Relaxed structures: Pna21 BiInO3(110) on Fd-3m Ge(100)

1 cell of BiInO3(110) on 4 of Ge(100), with [001] along [011]; the film is strained by −2.4% and −3.9% in the plane and +3.1% along its normal. The learned potential PET-MAD placed the film on the substrate, for up to three pairs of terminations. DFT then relaxed up to 6 Å on each side of the interface, with the rest of the substrate held and the rest of the film rigid, and the same atoms of each slab alone.

The interface (20 Bi, 64 Ge, 8 H, 20 In and 60 O atoms), relaxed in r2SCAN+rVV10:
172
Lattice="8.0016 0 0 0 8.0016 0 0 0 57.6" pbc="T T F"
H 1.194 2.016 6.608
H 2.812 2.007 6.613
H 5.195 2.016 6.608
H 6.813 2.007 6.613
H 1.194 6.016 6.608
H 2.812 6.008 6.613
H 5.195 6.016 6.608
H 6.813 6.008 6.613
Ge 0.005 2.009 7.553
Ge 4.006 2.009 7.553
Ge 0.005 6.01 7.553
Ge 4.006 6.01 7.553
Ge 0.003 0.008 8.93
Ge 4.004 0.008 8.93
Ge 0.003 4.009 8.93
Ge 4.004 4.009 8.93
Ge 2.004 0.005 10.339
Ge 6.004 0.005 10.339
Ge 2.004 4.005 10.339
Ge 6.004 4.005 10.339
Ge 2.001 2.005 11.76
Ge 6.002 2.005 11.76
Ge 2.001 6.005 11.76
Ge 6.002 6.005 11.76
Ge 0 2 13.177
Ge 4.001 2 13.177
Ge 0 6.001 13.177
Ge 4.001 6.001 13.177
Ge 0 0 14.591
Ge 4.001 0 14.591
Ge 0 4.001 14.591
Ge 4.001 4.001 14.591
Ge 2 0 16.006
Ge 6.001 0 16.006
Ge 2 4.001 16.006
Ge 6.001 4.001 16.006
Ge 2 2 17.42
Ge 6.001 2 17.42
Ge 2 6.001 17.42
Ge 6.001 6.001 17.42
Ge 0 2 18.835
Ge 4.001 2 18.835
Ge 0 6.001 18.835
Ge 4.001 6.001 18.835
Ge 0 0 20.249
Ge 4.001 0 20.249
Ge 0 4.001 20.249
Ge 4.001 4.001 20.249
Ge 2 0 21.664
Ge 6.001 0 21.664
Ge 2 4.001 21.664
Ge 6.001 4.001 21.664
Ge 2 2 23.078
Ge 6.001 2 23.078
Ge 2 6.001 23.078
Ge 6.001 6.001 23.078
Ge 0.009 1.977 24.444
Ge 0.007 6.026 24.437
Ge 3.987 1.986 24.572
Ge 3.989 6.015 24.566
Ge 0.07 4.006 25.752
Ge 0.003 7.998 25.863
Ge 3.95 4.005 26.011
Ge 3.962 7.996 26.078
Ge 6.125 3.998 27.17
Ge 1.875 4.027 27.417
Ge 6.087 7.99 27.401
Ge 1.854 7.969 27.471
Ge 6.821 2.096 28.535
Ge 6.746 5.885 28.59
Ge 1.306 2.024 28.782
Ge 1.328 5.963 28.887
O 5.555 5.678 29.979
O 6.083 2.493 30.13
Bi 4.316 7.799 30.284
Bi 4.166 3.675 30.474
O 6.14 7.932 31.339
O 3.862 1.629 31.377
In 1.639 1.955 31.46
In 1.791 5.881 31.616
O 1.313 7.921 31.81
O 7.929 5.067 31.948
O 2.497 3.879 32.002
O 3.887 6.587 32.039
In 6.095 5.913 32.072
In 6.081 1.833 32.186
O 5.274 3.875 32.354
O 0.023 2.228 32.851
Bi 0.369 7.971 33.84
Bi 0.001 4.137 34.003
O 5.242 1.366 34.106
O 1.55 6.085 34.14
O 6.099 6.326 34.142
O 2.249 1.037 34.223
Bi 4.021 7.465 34.235
Bi 4.011 3.455 34.362
O 6.048 3.641 35.357
O 3.904 5.333 35.592
O 1.324 3.622 35.77
O 7.901 0.964 35.91
In 1.944 1.632 36.227
In 5.937 5.638 36.228
In 5.942 1.654 36.256
In 1.939 5.645 36.254
O 3.902 2.328 36.569
O 5.315 7.662 36.709
O 7.899 5.917 36.937
O 2.137 7.636 37.006
Bi 0.081 3.757 38.138
Bi 0.109 7.786 38.15
O 2.122 4.854 38.326
O 5.356 5.087 38.291
O 1.371 1.953 38.409
O 6.123 2.2 38.375
Bi 4.105 7.242 38.545
Bi 4.071 3.273 38.568
O 6.142 7.407 39.687
O 3.898 1.125 39.757
O 1.324 7.379 39.989
O 7.901 4.721 40.129
In 5.937 1.393 40.447
In 1.944 5.389 40.446
In 1.939 1.4 40.473
In 5.942 5.411 40.475
O 3.902 6.085 40.788
O 5.315 3.417 40.928
O 7.899 1.672 41.156
O 2.137 3.392 41.224
Bi 0.109 3.542 42.369
Bi 0.081 7.514 42.357
O 2.122 0.61 42.545
O 5.356 0.842 42.51
O 1.371 5.71 42.628
O 6.123 5.957 42.594
Bi 4.105 2.997 42.764
Bi 4.071 7.031 42.787
O 6.142 3.163 43.906
O 3.898 4.883 43.976
O 1.324 3.134 44.208
O 7.901 0.476 44.348
In 1.944 1.145 44.665
In 5.942 1.166 44.694
In 1.939 5.157 44.692
In 5.937 5.15 44.666
O 3.902 1.84 45.007
O 5.315 7.174 45.147
O 7.9 5.428 45.387
O 2.103 7.146 45.468
Bi 0.081 7.313 46.566
O 6.156 1.728 46.732
Bi 0.127 3.276 46.672
O 5.377 4.607 46.678
O 1.38 1.466 46.889
O 2.068 4.449 46.87
Bi 4.057 2.819 47.033
Bi 4.098 6.747 47.011
O 6.166 6.935 48.141
O 3.907 0.642 48.15
O 1.132 6.87 48.634
In 5.926 1.004 48.745
O 7.81 4.124 48.829
In 5.837 4.864 48.804
In 2.018 0.887 49.002
In 2.118 4.941 49.011
O 5.178 2.916 49.142
O 3.99 5.704 49.101
O 7.793 1.189 49.562
O 2.063 2.884 49.656
Bi 0.294 3.091 50.713
Bi 0.239 7.046 50.701
O 1.201 5.139 50.924
O 1.854 0.2 51.004

The strained slab of Pna21 BiInO3(110) alone (20 Bi, 20 In and 60 O atoms), relaxed in r2SCAN+rVV10:
100
Lattice="8.0016 0 0 0 8.0016 0 0 0 34.56" pbc="T T F"
O 5.864 2.792 6.734
O 4.952 5.763 6.904
Bi 4.167 3.813 7.054
Bi 4.043 7.864 7.155
O 1.852 7.9 8.001
O 5.99 7.996 8.119
O 3.849 1.78 8.323
In 6.046 1.991 8.681
O 7.948 5.37 8.763
In 6.005 5.972 8.753
In 1.924 1.788 9.019
In 1.867 6.06 9.012
O 5.177 4.004 9.176
O 3.897 6.707 9.193
O 7.95 2.192 9.475
O 2.135 3.959 9.588
Bi 0.111 4.095 10.68
Bi 7.825 7.981 10.823
O 5.537 1.293 10.89
O 2.257 1.133 10.999
O 6.192 6.464 11.02
Bi 4.086 3.518 11.143
O 1.29 6.283 11.114
Bi 4.082 7.634 11.189
O 6.084 3.67 12.29
O 3.879 5.381 12.305
O 1.309 3.631 12.608
O 7.886 0.973 12.748
In 1.929 1.641 13.064
In 5.927 1.663 13.093
In 5.922 5.647 13.065
In 1.924 5.654 13.091
O 3.887 2.337 13.406
O 5.301 7.67 13.547
O 7.884 5.926 13.775
O 2.122 7.645 13.843
Bi 0.066 3.766 14.975
Bi 0.094 7.795 14.988
O 5.341 5.096 15.128
O 1.357 1.962 15.247
O 6.108 2.209 15.213
O 2.107 4.863 15.164
Bi 4.056 3.282 15.405
Bi 4.09 7.25 15.383
O 6.128 7.416 16.524
O 3.883 1.134 16.595
O 1.309 7.388 16.827
O 7.886 4.73 16.967
In 1.924 1.409 17.31
In 5.922 1.402 17.284
In 1.929 5.398 17.284
In 5.927 5.42 17.312
O 3.887 6.094 17.625
O 5.301 3.426 17.766
O 7.884 1.681 17.994
O 2.122 3.401 18.062
Bi 0.094 3.551 19.207
Bi 0.066 7.523 19.194
O 5.341 0.851 19.347
O 2.107 0.619 19.383
O 6.108 5.966 19.432
O 1.357 5.719 19.466
Bi 4.09 3.006 19.602
Bi 4.056 7.04 19.624
O 6.128 3.172 20.743
O 3.883 4.891 20.814
O 1.309 3.143 21.046
O 7.886 0.485 21.186
In 1.929 1.154 21.502
In 5.927 1.175 21.531
In 1.924 5.166 21.529
In 5.922 5.159 21.503
O 3.887 1.849 21.844
O 5.301 7.183 21.985
O 7.885 5.436 22.224
O 2.089 7.155 22.306
Bi 0.067 7.322 23.404
Bi 0.112 3.285 23.51
O 5.362 4.616 23.515
O 6.141 1.737 23.57
O 1.365 1.475 23.727
O 2.053 4.458 23.708
Bi 4.083 6.756 23.849
Bi 4.043 2.828 23.871
O 3.892 0.651 24.988
O 6.151 6.944 24.978
O 1.117 6.878 25.472
In 5.912 1.013 25.583
In 5.822 4.873 25.641
O 7.795 4.133 25.666
In 2.003 0.895 25.839
In 2.103 4.949 25.849
O 3.975 5.713 25.939
O 5.163 2.924 25.98
O 7.778 1.198 26.399
O 2.048 2.893 26.494
Bi 0.224 7.055 27.538
Bi 0.279 3.1 27.551
O 1.839 0.208 27.841
O 1.186 5.148 27.761

The interface (20 Bi, 64 Ge, 8 H, 20 In and 60 O atoms), relaxed in r2SCAN+rVV10:
172
Lattice="8.0016 0 0 0 8.0016 0 0 0 57.6" pbc="T T F"
H 1.194 2.016 6.609
H 2.812 2.007 6.614
H 5.195 2.016 6.609
H 6.813 2.007 6.614
H 1.194 6.016 6.609
H 2.812 6.008 6.614
H 5.195 6.016 6.609
H 6.813 6.008 6.614
Ge 0.005 2.009 7.553
Ge 4.006 2.009 7.553
Ge 0.005 6.01 7.553
Ge 4.006 6.01 7.553
Ge 0.003 0.008 8.931
Ge 4.004 0.008 8.931
Ge 0.003 4.009 8.931
Ge 4.004 4.009 8.931
Ge 2.004 0.005 10.34
Ge 6.004 0.005 10.34
Ge 2.004 4.005 10.34
Ge 6.004 4.005 10.34
Ge 2.001 2.005 11.761
Ge 6.002 2.005 11.761
Ge 2.001 6.005 11.761
Ge 6.002 6.005 11.761
Ge 0 2 13.177
Ge 4.001 2 13.177
Ge 0 6.001 13.177
Ge 4.001 6.001 13.177
Ge 0 0 14.592
Ge 4.001 0 14.592
Ge 0 4.001 14.592
Ge 4.001 4.001 14.592
Ge 2 0 16.006
Ge 6.001 0 16.006
Ge 2 4.001 16.006
Ge 6.001 4.001 16.006
Ge 2 2 17.421
Ge 6.001 2 17.421
Ge 2 6.001 17.421
Ge 6.001 6.001 17.421
Ge 0 2 18.835
Ge 4.001 2 18.835
Ge 0 6.001 18.835
Ge 4.001 6.001 18.835
Ge 0 0 20.25
Ge 4.001 0 20.25
Ge 0 4.001 20.25
Ge 4.001 4.001 20.25
Ge 2 0 21.664
Ge 6.001 0 21.664
Ge 2 4.001 21.664
Ge 6.001 4.001 21.664
Ge 2 2 23.079
Ge 6.001 2 23.079
Ge 2 6.001 23.079
Ge 6.001 6.001 23.079
Ge 4.003 1.946 24.426
Ge 4.007 6.045 24.453
Ge 7.998 1.993 24.555
Ge 7.986 6.037 24.588
Ge 4.051 3.976 25.697
Ge 3.977 0.017 25.912
Ge 7.997 3.995 25.997
Ge 7.962 0.045 26.103
Ge 2.169 3.972 27.186
Ge 5.867 3.919 27.304
Ge 2.067 0.09 27.473
Ge 5.852 0.095 27.505
Ge 2.737 5.937 28.579
Ge 5.369 5.912 28.622
Ge 2.646 2.145 28.803
Ge 5.215 2.116 28.9
O 1.647 5.547 29.995
O 6.519 5.577 29.973
Bi 0.513 3.612 30.152
Bi 7.965 7.654 30.443
O 7.978 1.673 31.329
O 2.069 7.861 31.287
O 5.913 7.852 31.525
In 5.816 1.962 31.553
O 4.038 5.13 31.926
In 5.99 5.755 32.012
In 2.175 5.887 32.089
In 2.029 1.704 32.157
O 1.393 3.78 32.193
O 0.045 6.409 32.292
O 4.003 2.029 32.703
O 6.222 3.716 32.734
Bi 4.264 3.929 33.869
Bi 4.401 7.951 33.917
O 1.4 1.225 34.142
O 6.272 1.005 34.194
O 5.592 6.085 34.227
O 2.192 6.323 34.2
Bi 0.15 3.334 34.399
Bi 0.18 7.355 34.37
O 2.189 3.513 35.441
O 0.017 5.211 35.593
O 5.454 3.486 35.785
O 4.029 0.828 35.925
In 6.073 1.497 36.242
In 2.064 5.502 36.242
In 2.069 1.518 36.271
In 6.068 5.509 36.269
O 0.03 2.192 36.584
O 1.443 7.526 36.724
O 4.027 5.782 36.952
O 6.267 7.501 37.02
Bi 4.21 3.622 38.153
Bi 4.239 7.651 38.165
O 6.251 4.719 38.341
O 1.484 4.952 38.306
O 5.501 1.818 38.424
O 2.251 2.064 38.39
Bi 0.199 3.138 38.583
Bi 0.233 7.106 38.56
O 2.27 7.272 39.702
O 0.026 0.99 39.772
O 5.454 7.244 40.004
O 4.029 4.585 40.144
In 2.064 1.258 40.461
In 6.068 1.265 40.487
In 2.069 5.276 40.49
In 6.073 5.254 40.461
O 0.03 5.949 40.802
O 1.443 3.282 40.943
O 4.027 1.537 41.171
O 6.267 3.256 41.239
Bi 4.239 3.406 42.384
Bi 4.21 7.379 42.371
O 1.484 0.707 42.525
O 6.251 0.474 42.56
O 5.501 5.575 42.643
O 2.251 5.822 42.609
Bi 0.233 2.862 42.779
Bi 0.199 6.895 42.802
O 2.27 3.027 43.92
O 0.026 4.747 43.991
O 5.454 2.999 44.223
O 4.029 0.341 44.363
In 2.069 1.031 44.709
In 6.073 1.01 44.68
In 2.064 5.015 44.68
In 6.068 5.022 44.706
O 0.03 1.705 45.021
O 1.443 7.039 45.162
O 4.025 5.321 45.361
O 6.206 7.011 45.458
Bi 4.168 7.166 46.501
Bi 4.135 3.117 46.594
O 1.57 4.361 46.654
O 5.482 1.339 46.824
O 2.43 1.493 46.798
O 6.328 4.167 46.76
Bi 0.141 2.79 46.99
Bi 0.259 6.537 47.107
O 2.237 6.757 48.029
O 0.052 0.403 48.362
O 4.086 3.96 48.634
In 6.029 0.716 48.794
In 2.081 0.788 48.824
O 0.105 5.087 48.85
O 5.442 6.677 48.894
In 6.162 4.587 49.043
In 2.117 4.813 49.107
O 3.989 0.759 49.712
O 6.091 2.517 49.745
O 2.016 2.723 49.693
Bi 4.109 2.793 50.666
O 2.688 5.874 50.779
O 5.364 4.765 50.984
Bi 4.519 6.676 51

The strained slab of Pna21 BiInO3(110) alone (20 Bi, 20 In and 60 O atoms), relaxed in r2SCAN+rVV10:
100
Lattice="8.0016 0 0 0 8.0016 0 0 0 34.56" pbc="T T F"
O 1.53 5.72 6.743
Bi 0.483 3.889 6.761
O 6.804 5.006 6.936
Bi 0.263 7.545 7.035
O 2.127 7.989 7.948
O 7.921 1.645 7.965
O 5.473 7.78 8.603
In 6.046 5.72 8.726
O 1.336 3.82 8.792
O 4.062 5.163 8.793
In 2.191 5.892 8.769
In 6.076 1.745 8.924
In 1.936 1.78 8.961
O 0.041 6.634 9.002
O 3.964 2.067 9.458
O 6.21 3.722 9.66
Bi 4.339 7.83 10.648
Bi 4.24 3.935 10.658
O 1.354 1.229 10.927
O 2.106 6.247 10.921
O 6.26 1.021 10.979
O 5.628 6.097 11.035
Bi 0.173 7.359 11.149
Bi 0.143 3.393 11.326
O 2.161 3.531 12.286
O 0.009 5.222 12.479
O 5.44 3.508 12.601
O 4.015 0.85 12.741
In 2.056 1.54 13.087
In 6.059 1.519 13.058
In 2.051 5.524 13.058
In 6.055 5.531 13.085
O 0.016 2.214 13.399
O 1.429 7.548 13.54
O 4.013 5.803 13.768
O 6.253 7.523 13.836
Bi 4.197 3.643 14.968
Bi 4.225 7.673 14.981
O 1.47 4.973 15.122
O 5.487 1.839 15.24
O 2.237 2.086 15.206
O 6.238 4.741 15.157
Bi 0.185 3.16 15.399
Bi 0.219 7.128 15.376
O 2.256 7.293 16.517
O 0.012 1.012 16.588
O 5.44 7.265 16.82
O 4.015 4.607 16.96
In 2.051 1.28 17.277
In 6.055 1.287 17.303
In 2.056 5.297 17.305
In 6.059 5.276 17.277
O 0.016 5.971 17.618
O 1.429 3.303 17.759
O 4.013 1.559 17.987
O 6.253 3.278 18.055
Bi 4.225 3.428 19.2
Bi 4.197 7.4 19.188
O 1.47 0.729 19.34
O 6.238 0.496 19.376
O 2.237 5.843 19.425
O 5.487 5.597 19.459
Bi 0.219 2.883 19.595
Bi 0.185 6.917 19.617
O 2.256 3.049 20.736
O 0.012 4.769 20.807
O 5.44 3.021 21.039
O 4.015 0.362 21.179
In 6.059 1.031 21.496
In 2.056 1.053 21.524
In 2.051 5.037 21.496
In 6.055 5.044 21.522
O 0.016 1.727 21.837
O 1.429 7.06 21.978
O 4.011 5.343 22.177
O 6.192 7.033 22.274
Bi 4.155 7.188 23.316
Bi 4.122 3.139 23.41
O 1.556 4.383 23.47
O 5.468 1.36 23.64
O 2.417 1.515 23.613
O 6.314 4.189 23.576
Bi 0.128 2.812 23.806
Bi 0.245 6.559 23.923
O 2.224 6.779 24.845
O 0.038 0.425 25.177
O 4.072 3.981 25.45
In 6.015 0.738 25.61
In 2.067 0.81 25.64
O 0.092 5.108 25.666
O 5.428 6.699 25.709
In 6.148 4.609 25.859
In 2.103 4.835 25.922
O 3.976 0.781 26.528
O 2.002 2.745 26.509
O 6.077 2.538 26.561
Bi 4.095 2.815 27.482
O 2.674 5.896 27.595
O 5.35 4.787 27.8
Bi 4.505 6.697 27.816

The interface (20 Bi, 64 Ge, 8 H, 20 In and 60 O atoms), relaxed in r2SCAN+rVV10:
172
Lattice="8.0016 0 0 0 8.0016 0 0 0 60.48" pbc="T T F"
H 1.194 2.016 7.754
H 2.812 2.007 7.759
H 5.195 2.016 7.754
H 6.813 2.007 7.759
H 1.194 6.016 7.754
H 2.812 6.008 7.759
H 5.195 6.016 7.754
H 6.813 6.008 7.759
Ge 0.005 2.009 8.698
Ge 4.006 2.009 8.698
Ge 0.005 6.01 8.698
Ge 4.006 6.01 8.698
Ge 0.003 0.008 10.075
Ge 4.004 0.008 10.075
Ge 0.003 4.009 10.075
Ge 4.004 4.009 10.075
Ge 2.004 0.005 11.485
Ge 6.004 0.005 11.485
Ge 2.004 4.005 11.485
Ge 6.004 4.005 11.485
Ge 2.001 2.005 12.906
Ge 6.002 2.005 12.906
Ge 2.001 6.005 12.906
Ge 6.002 6.005 12.906
Ge 0 2 14.322
Ge 4.001 2 14.322
Ge 0 6.001 14.322
Ge 4.001 6.001 14.322
Ge 0 0 15.737
Ge 4.001 0 15.737
Ge 0 4.001 15.737
Ge 4.001 4.001 15.737
Ge 2 0 17.151
Ge 6.001 0 17.151
Ge 2 4.001 17.151
Ge 6.001 4.001 17.151
Ge 2 2 18.566
Ge 6.001 2 18.566
Ge 2 6.001 18.566
Ge 6.001 6.001 18.566
Ge 0 2 19.98
Ge 4.001 2 19.98
Ge 0 6.001 19.98
Ge 4.001 6.001 19.98
Ge 0 0 21.395
Ge 4.001 0 21.395
Ge 0 4.001 21.395
Ge 4.001 4.001 21.395
Ge 2 0 22.809
Ge 6.001 0 22.809
Ge 2 4.001 22.809
Ge 6.001 4.001 22.809
Ge 2 2 24.224
Ge 6.001 2 24.224
Ge 2 6.001 24.224
Ge 6.001 6.001 24.224
Ge 0.01 1.945 25.576
Ge 0.008 6.071 25.61
Ge 3.993 1.953 25.703
Ge 3.991 6.044 25.718
Ge 0.076 3.987 26.841
Ge 0.018 0.038 27.092
Ge 3.945 3.987 27.082
Ge 3.945 0.011 27.286
Ge 6.123 3.987 28.245
Ge 1.876 3.989 28.487
Ge 6.075 0.039 28.621
Ge 1.869 0.019 28.732
Ge 6.892 5.879 29.605
Ge 6.74 2.184 29.811
Ge 1.417 5.878 30.045
Ge 1.435 2.15 30.117
Bi 4.308 4.286 30.934
O 6.053 5.491 31.213
O 5.634 2.57 31.274
Bi 7.811 7.912 31.928
O 1.975 7.915 32.66
O 3.917 5.133 32.845
O 5.723 7.913 32.803
O 7.878 1.631 33.12
In 1.945 2.005 33.123
In 1.958 5.889 33.251
In 5.842 1.968 33.391
In 5.85 5.903 33.449
O 7.899 6.482 33.608
O 1.492 3.955 33.911
O 3.844 2.232 33.971
O 6.167 3.941 34.164
Bi 3.937 0.064 35.223
Bi 3.926 4.047 35.33
O 1.499 1.305 35.409
O 2.142 6.443 35.433
O 6.079 1.141 35.453
Bi 0.018 3.516 35.504
O 5.208 6.234 35.52
Bi 0.113 7.63 35.608
O 7.841 5.38 36.736
O 2.213 3.672 36.839
O 5.261 3.637 37.052
O 3.836 0.979 37.192
In 5.88 1.648 37.509
In 1.877 1.669 37.538
In 1.872 5.653 37.51
In 5.875 5.66 37.536
O 7.839 2.343 37.851
O 1.25 7.677 37.991
O 3.834 5.932 38.219
O 6.074 7.652 38.287
Bi 4.018 3.772 39.42
Bi 4.046 7.802 39.432
O 6.059 4.87 39.608
O 1.291 5.102 39.573
O 5.308 1.968 39.691
O 2.058 2.215 39.657
Bi 0.006 3.289 39.85
Bi 0.04 7.257 39.827
O 7.835 1.141 41.039
O 2.077 7.423 40.969
O 5.261 7.394 41.271
O 3.836 4.736 41.411
In 1.872 1.409 41.728
In 5.88 5.405 41.728
In 5.875 1.415 41.755
In 1.877 5.426 41.757
O 7.839 6.1 42.069
O 1.25 3.432 42.21
O 3.834 1.688 42.438
O 6.074 3.407 42.506
Bi 4.018 7.529 43.639
Bi 4.046 3.557 43.651
O 6.059 0.625 43.827
O 1.291 0.858 43.792
O 5.308 5.726 43.91
O 2.058 5.972 43.876
Bi 0.04 3.012 44.046
Bi 0.006 7.046 44.069
O 2.077 3.178 45.188
O 7.835 4.898 45.258
O 5.261 3.15 45.49
O 3.836 0.491 45.63
In 5.88 1.16 45.947
In 1.872 5.166 45.947
In 1.877 1.182 45.975
In 5.875 5.173 45.973
O 7.839 1.856 46.288
O 1.25 7.189 46.429
O 3.842 5.482 46.665
O 6.216 7.174 46.67
Bi 4 3.268 47.806
Bi 3.967 7.327 47.945
O 2.097 1.681 48.025
O 6.091 4.321 47.988
O 1.382 4.566 48.001
O 5.264 1.479 48.095
Bi 7.959 6.801 48.181
Bi 0.15 2.712 48.298
O 2.087 6.938 49.31
O 7.806 0.65 49.407
O 5.449 6.878 49.58
O 3.909 4.258 49.902
In 5.976 4.85 50.038
In 5.823 0.931 50.127
In 1.876 4.954 50.102
In 1.756 0.678 50.489
O 1.787 2.803 50.686
O 7.835 5.466 50.735
O 3.856 1.009 50.936
O 5.892 2.891 50.961
Bi 3.732 2.969 51.726
O 2.287 5.348 52.123
O 0.808 0.023 52.193
Bi 0.486 6.104 52.71

The strained slab of Pna21 BiInO3(110) alone (20 Bi, 20 In and 60 O atoms), relaxed in r2SCAN+rVV10:
100
Lattice="8.0016 0 0 0 8.0016 0 0 0 35.84" pbc="T T F"
Bi 4.52 4.734 6.962
O 4.842 2.819 7.497
O 6.312 5.514 7.548
Bi 7.745 7.881 7.935
O 7.88 1.835 8.733
O 1.904 7.959 8.712
O 3.85 5.386 8.925
O 5.806 0.039 8.968
In 5.784 2.16 9.211
In 1.845 1.919 9.541
In 5.89 5.906 9.573
In 1.99 6.008 9.629
O 7.926 6.592 9.769
O 1.479 3.976 10.088
O 3.824 2.203 10.271
O 6.122 3.924 10.35
Bi 4.162 0.129 11.378
Bi 3.958 4.041 11.49
O 6.117 1.176 11.622
O 1.295 1.358 11.567
Bi 7.966 3.532 11.698
O 5.404 6.296 11.671
O 2.122 6.522 11.681
Bi 0.017 7.591 11.848
O 2.254 3.668 12.998
O 7.863 5.364 12.977
O 5.281 3.653 13.229
O 3.856 0.995 13.369
In 1.897 1.685 13.715
In 5.9 1.663 13.686
In 1.892 5.669 13.687
In 5.896 5.676 13.713
O 7.859 2.359 14.028
O 1.27 7.692 14.168
O 3.854 5.948 14.396
O 6.094 7.667 14.464
Bi 4.038 3.788 15.597
Bi 4.066 7.817 15.609
O 1.311 5.118 15.75
O 2.078 2.231 15.834
O 6.079 4.885 15.785
O 5.328 1.984 15.868
Bi 0.026 3.305 16.027
Bi 0.06 7.273 16.004
O 2.097 7.438 17.145
O 7.855 1.156 17.216
O 5.281 7.41 17.448
O 3.856 4.752 17.588
In 1.892 1.424 17.905
In 5.896 1.431 17.931
In 1.897 5.442 17.933
In 5.9 5.42 17.905
O 7.859 6.116 18.246
O 1.27 3.448 18.387
O 3.854 1.703 18.615
O 6.094 3.423 18.683
Bi 4.066 3.573 19.828
Bi 4.038 7.545 19.816
O 6.079 0.641 20.004
O 1.311 0.873 19.969
O 5.328 5.741 20.087
O 2.078 5.988 20.053
Bi 0.06 3.028 20.223
Bi 0.026 7.062 20.245
O 2.097 3.194 21.365
O 7.855 4.913 21.435
O 5.281 3.165 21.667
O 3.856 0.507 21.807
In 5.9 1.176 22.124
In 1.892 5.181 22.124
In 1.897 1.197 22.152
In 5.896 5.188 22.15
O 7.859 1.871 22.465
O 1.27 7.205 22.606
O 3.862 5.498 22.842
O 6.236 7.19 22.847
Bi 4.02 3.284 23.983
Bi 3.987 7.343 24.122
O 2.117 1.697 24.202
O 6.111 4.337 24.165
O 1.402 4.582 24.178
O 5.284 1.495 24.272
Bi 7.979 6.817 24.358
Bi 0.171 2.727 24.474
O 2.108 6.953 25.487
O 7.827 0.666 25.584
O 5.469 6.894 25.757
O 3.93 4.274 26.079
In 5.996 4.866 26.215
In 5.843 0.947 26.304
In 1.896 4.969 26.279
In 1.776 0.693 26.666
O 1.807 2.818 26.863
O 7.855 5.481 26.912
O 3.876 1.025 27.113
O 5.912 2.907 27.137
Bi 3.752 2.985 27.903
O 2.307 5.364 28.3
O 0.828 0.039 28.37
Bi 0.506 6.119 28.887
